Relaxed structures from a DFT study of Ru on Ir's site at the 1/2⟨110⟩ edge dislocation in Ir (Fm-3m)

They can include metastable forms and reference structures, such as a clean host or a free molecule. Learned potentials proposed many of the starting structures, and made any amorphous part.

The defect in the perfect supercell (Ir287Ru), relaxed in PBEsol with the first 48 atoms held:
288
Lattice="21.6691 0 0 10.8345 19.9043 0 0 0 9.383" pbc="T T T"
Ir 5.417 6.635 0
Ir 8.126 6.635 0
Ir 10.835 6.635 0
Ir 13.543 6.635 0
Ir 9.48 2.212 0.782
Ir 17.606 8.846 0.782
Ir 20.315 8.846 0.782
Ir 23.023 8.846 0.782
Ir 20.315 15.481 0.782
Ir 8.126 4.423 1.564
Ir 10.835 4.423 1.564
Ir 18.96 11.058 1.564
Ir 21.669 11.058 1.564
Ir 9.48 0 2.346
Ir 6.772 6.635 2.346
Ir 9.48 6.635 2.346
Ir 12.189 6.635 2.346
Ir 20.315 13.27 2.346
Ir 16.252 8.846 3.128
Ir 18.96 8.846 3.128
Ir 21.669 8.846 3.128
Ir 24.378 8.846 3.128
Ir 9.48 4.423 3.91
Ir 20.315 11.058 3.91
Ir 5.417 6.635 4.692
Ir 8.126 6.635 4.692
Ir 10.835 6.635 4.692
Ir 13.543 6.635 4.692
Ir 9.48 2.212 5.473
Ir 17.606 8.846 5.473
Ir 20.315 8.846 5.473
Ir 23.023 8.846 5.473
Ir 20.315 15.481 5.473
Ir 8.126 4.423 6.255
Ir 10.835 4.423 6.255
Ir 18.96 11.058 6.255
Ir 21.669 11.058 6.255
Ir 9.48 0 7.037
Ir 6.772 6.635 7.037
Ir 9.48 6.635 7.037
Ir 12.189 6.635 7.037
Ir 20.315 13.27 7.037
Ir 16.252 8.846 7.819
Ir 18.96 8.846 7.819
Ir 21.669 8.846 7.819
Ir 24.378 8.846 7.819
Ir 9.48 4.423 8.601
Ir 20.315 11.058 8.601
Ir 2.706 -0.001 0
Ir 5.417 0 0
Ir 8.126 0 0
Ir 10.835 0 0
Ir 13.544 0 0
Ir 16.254 -0.001 0
Ir 16.252 6.635 0
Ir 18.961 6.634 0
Ir 21.669 6.634 0
Ir 24.378 6.635 0
Ir 8.127 13.272 0
Ir 10.834 13.272 0
Ir 13.542 13.27 0
Ir 16.252 13.27 0
Ir 18.96 13.27 0
Ir 21.669 13.27 0
Ir 24.378 13.27 0
Ir 27.087 13.27 0
Ir 1.356 2.214 0.783
Ir 4.063 2.211 0.782
Ir 6.772 2.212 0.782
Ir 12.189 2.212 0.782
Ir 14.898 2.211 0.782
Ir 17.605 2.214 0.783
Ir 20.315 2.209 0.781
Ir 6.772 8.846 0.782
Ir 9.48 8.847 0.782
Ir 12.189 8.846 0.782
Ir 14.897 8.846 0.782
Ir 25.732 8.846 0.782
Ir 9.48 15.491 0.775
Ir 12.187 15.483 0.781
Ir 14.896 15.482 0.781
Ir 17.606 15.481 0.782
Ir 23.024 15.481 0.782
Ir 25.733 15.482 0.781
Ir 28.443 15.483 0.781
Ir 2.709 4.423 1.564
Ir 5.417 4.423 1.564
Ir 13.543 4.423 1.564
Ir 16.252 4.423 1.564
Ir 18.961 4.422 1.564
Ir 21.669 4.422 1.564
Ir 8.126 11.059 1.564
Ir 10.835 11.059 1.564
Ir 13.543 11.058 1.564
Ir 16.252 11.058 1.564
Ir 24.378 11.058 1.564
Ir 27.087 11.058 1.564
Ir 10.828 17.693 1.554
Ir 13.541 17.693 1.562
Ir 16.251 17.693 1.564
Ir 18.96 17.693 1.564
Ir 21.669 17.693 1.564
Ir 24.378 17.693 1.564
Ir 27.088 17.693 1.562
Ir 29.801 17.693 1.554
Ir 1.352 -0.001 2.344
Ir 4.061 -0.001 2.346
Ir 6.771 0 2.346
Ir 12.189 0 2.346
Ir 14.899 -0.001 2.345
Ir 17.608 -0.001 2.344
Ir 20.314 -0.002 2.345
Ir 4.063 6.634 2.346
Ir 14.898 6.634 2.346
Ir 17.606 6.635 2.346
Ir 20.315 6.634 2.346
Ir 23.023 6.635 2.346
Ir 9.48 13.268 2.348
Ir 12.188 13.271 2.346
Ir 14.897 13.27 2.345
Ir 17.606 13.27 2.346
Ir 23.024 13.27 2.346
Ir 25.732 13.27 2.345
Ir 28.442 13.271 2.345
Ir 2.708 2.211 3.128
Ir 5.417 2.211 3.128
Ir 8.126 2.212 3.128
Ir 10.835 2.212 3.128
Ir 13.543 2.211 3.128
Ir 16.252 2.211 3.128
Ir 18.96 2.21 3.127
Ir 21.669 2.21 3.127
Ir 5.417 8.847 3.127
Ir 8.126 8.847 3.127
Ir 10.835 8.847 3.127
Ir 13.543 8.847 3.128
Ir 10.834 15.483 3.127
Ir 13.542 15.482 3.127
Ir 16.251 15.481 3.128
Ir 18.96 15.481 3.127
Ir 21.669 15.481 3.128
Ir 24.378 15.481 3.128
Ir 27.087 15.482 3.127
Ir 29.796 15.483 3.127
Ir 4.063 4.423 3.91
Ir 6.771 4.423 3.91
Ir 12.189 4.423 3.91
Ir 14.897 4.423 3.91
Ir 17.606 4.422 3.91
Ir 20.315 4.423 3.909
Ir 23.023 4.422 3.91
Ir 6.772 11.059 3.91
Ir 9.48 11.058 3.91
Ir 12.189 11.059 3.91
Ir 14.897 11.058 3.909
Ir 17.606 11.058 3.909
Ir 23.023 11.058 3.909
Ir 25.732 11.058 3.909
Ir 12.192 17.693 3.91
Ir 14.897 17.693 3.91
Ir 17.607 17.693 3.91
Ir 20.315 17.693 3.91
Ir 23.023 17.693 3.91
Ir 25.732 17.693 3.909
Ir 28.438 17.693 3.91
Ir 31.149 17.693 3.91
Ir 2.707 -0.001 4.692
Ir 5.417 0 4.692
Ir 8.126 0 4.692
Ir 10.835 0 4.692
Ir 13.544 0 4.692
Ir 16.253 -0.001 4.692
Ir 16.252 6.634 4.692
Ir 18.96 6.634 4.692
Ir 21.669 6.634 4.692
Ir 24.378 6.634 4.692
Ir 8.126 13.271 4.692
Ir 10.835 13.271 4.692
Ir 13.543 13.271 4.691
Ir 16.252 13.27 4.691
Ir 18.96 13.27 4.691
Ir 21.669 13.27 4.691
Ir 24.378 13.27 4.691
Ir 27.087 13.27 4.691
Ir 10.834 19.902 4.692
Ir 29.796 19.902 4.692
Ir 1.353 2.21 5.474
Ir 4.063 2.212 5.474
Ir 6.771 2.212 5.473
Ir 12.189 2.211 5.473
Ir 14.898 2.211 5.474
Ir 17.607 2.21 5.473
Ir 20.315 2.213 5.471
Ir 6.772 8.847 5.473
Ir 9.48 8.847 5.473
Ir 12.189 8.847 5.473
Ir 14.897 8.847 5.474
Ir 25.732 8.847 5.474
Ir 9.48 15.483 5.474
Ir 12.187 15.482 5.475
Ir 14.896 15.482 5.474
Ir 17.606 15.481 5.473
Ir 23.024 15.481 5.473
Ir 25.734 15.482 5.474
Ir 28.442 15.482 5.475
Ir 2.709 4.423 6.256
Ir 5.417 4.423 6.256
Ir 13.543 4.423 6.255
Ir 16.252 4.423 6.255
Ir 18.96 4.422 6.256
Ir 21.669 4.423 6.256
Ir 8.126 11.059 6.256
Ir 10.834 11.059 6.256
Ir 13.543 11.058 6.255
Ir 16.252 11.058 6.255
Ir 24.377 11.058 6.255
Ir 27.086 11.058 6.255
Ir 10.828 17.692 6.265
Ir 13.541 17.693 6.257
Ir 16.252 17.693 6.255
Ir 18.96 17.693 6.255
Ir 21.669 17.693 6.255
Ir 24.378 17.693 6.255
Ir 27.089 17.692 6.257
Ir 29.801 17.692 6.265
Ir 1.352 -0.001 7.038
Ir 4.062 -0.001 7.038
Ir 6.771 0 7.037
Ir 12.189 0 7.037
Ir 14.899 -0.001 7.038
Ir 17.608 -0.002 7.038
Ir 4.063 6.635 7.037
Ir 14.898 6.635 7.037
Ir 17.606 6.635 7.037
Ir 20.315 6.634 7.038
Ir 23.023 6.635 7.037
Ir 9.48 13.272 7.038
Ir 12.19 13.267 7.037
Ir 14.897 13.27 7.037
Ir 17.606 13.269 7.037
Ir 23.023 13.27 7.037
Ir 25.732 13.27 7.037
Ir 28.439 13.267 7.037
Ir 31.149 19.894 7.044
Ir 2.708 2.211 7.819
Ir 5.417 2.211 7.819
Ir 8.126 2.212 7.819
Ir 10.834 2.212 7.819
Ir 13.543 2.211 7.819
Ir 16.253 2.211 7.819
Ir 18.961 2.209 7.819
Ir 21.668 2.209 7.82
Ir 5.418 8.846 7.819
Ir 8.126 8.847 7.819
Ir 10.834 8.847 7.819
Ir 13.543 8.846 7.819
Ir 10.829 15.491 7.822
Ir 13.541 15.482 7.819
Ir 16.251 15.481 7.819
Ir 18.96 15.481 7.819
Ir 21.669 15.481 7.819
Ir 24.378 15.481 7.819
Ir 27.089 15.482 7.819
Ir 29.801 15.491 7.822
Ir 4.063 4.423 8.601
Ir 6.772 4.423 8.601
Ir 12.189 4.423 8.601
Ir 14.898 4.423 8.601
Ir 17.607 4.423 8.601
Ir 20.315 4.421 8.601
Ir 23.023 4.423 8.601
Ir 6.772 11.058 8.601
Ir 9.48 11.06 8.601
Ir 12.188 11.058 8.601
Ir 14.897 11.058 8.601
Ir 17.606 11.058 8.601
Ir 23.023 11.058 8.601
Ir 25.732 11.058 8.601
Ir 12.176 17.692 8.601
Ir 14.899 17.693 8.601
Ir 17.606 17.693 8.601
Ir 20.315 17.693 8.601
Ir 23.024 17.693 8.601
Ir 25.73 17.693 8.601
Ir 28.453 17.693 8.601
Ru 31.149 17.693 8.601
Ir 10.828 19.895 9.38
Ir 29.801 19.894 9.38
